Tetragonal TaNi6As from first principles

TaNi6As was modelled from TiNi6Sb (P4/mmm; itself a constructed crystal) by replacing Sb by As, then replacing Ti by Ta.

We optimised the atoms and lattice with plane-wave r2SCAN in VASP, keeping the symmetry. We then ran the hybrid HSE06 (VASP) on the result. For comparison we relaxed it with PBEsol (VASP) and the machine-learned potential MACE-MPA-0.

Computing times, on virtual CPUs of a shared AMD EPYC server
Method | k-points | One run
r2SCAN (VASP) | 10×10×5 | not given
r2SCAN (GPAW) | 10×10×5 | 3.4 min on 8 CPUs
PBEsol (VASP) | 10×10×5 | not given
r2SCAN-L (VASP) | 10×10×5 | not given
LAK (VASP) | 10×10×5 | not given
HSE06 (VASP) | 8×8×4 | not given
MACE-MPA-0 | n/a | under 1 s on 1 CPU
PBEsol+DMFT (w2dynamics) | 14×14×6 | not given
One run is the wall time to compute the 8-atom cell from scratch, at fixed geometry with those k-points, plus any analysis of its bands, orbitals and charges, which differs between methods. HSE06 (VASP) takes its exact exchange from every second k-point along each axis. DMFT's k-points and times are for primitive cells, which can have fewer atoms, and one run covers its bands and all the iterations of its loop.

The properties listed below are for a state with no moment on Ni. HSE06 tends to make a metal's bands too wide and its moments too large, so a GGA is often nearer to measurement. The density of states is a broadened average over interpolated bands, and can be 20% or more from the value at the Fermi level itself.

Method | Formation energy (eV/atom) | Volume per atom (Å³) | Bulk modulus (GPa) | Density of states at E_F (states/eV per atom)
r2SCAN | −0.222 | 11.66 | n/a | 0.72
HSE06 | n/a | n/a | n/a | 0.46
PBEsol | −0.283 | 11.53 | n/a | 0.74
MACE-MPA-0 | −0.239 | 12.11 | 185 | n/a

It has no band gap in r2SCAN, and the states at the Fermi level are mainly Ni d. It has none in HSE06 either. Dynamical mean-field theory (PBEsol+DMFT in w2dynamics; U = 8.5 eV and J = 0.93 eV on Ni d; a static U of 2 eV on As p) describes the paramagnet at 600 K. Such results depend on U and J, and some true Mott insulators stay metals. The paramagnet is a Fermi liquid. It has a mass enhancement of 1.4 and no large unscreened d moment.

At 0 K, MACE-MPA-0 finds no imaginary vibration in a supercell of 32 atoms.

The crystal is tetragonal (P4/mmm). Its primitive cell in POSCAR format:
TaNi6As
1.0
3.5989 0 0
0 3.5989 0
0 0 7.2035
Ta Ni As
1 6 1
Direct
0 0 0
0.5 0.5 0
0.5 0.5 0.5
0 0.5 0.2512
0 0.5 0.7488
0.5 0 0.2512
0.5 0 0.7488
0 0 0.5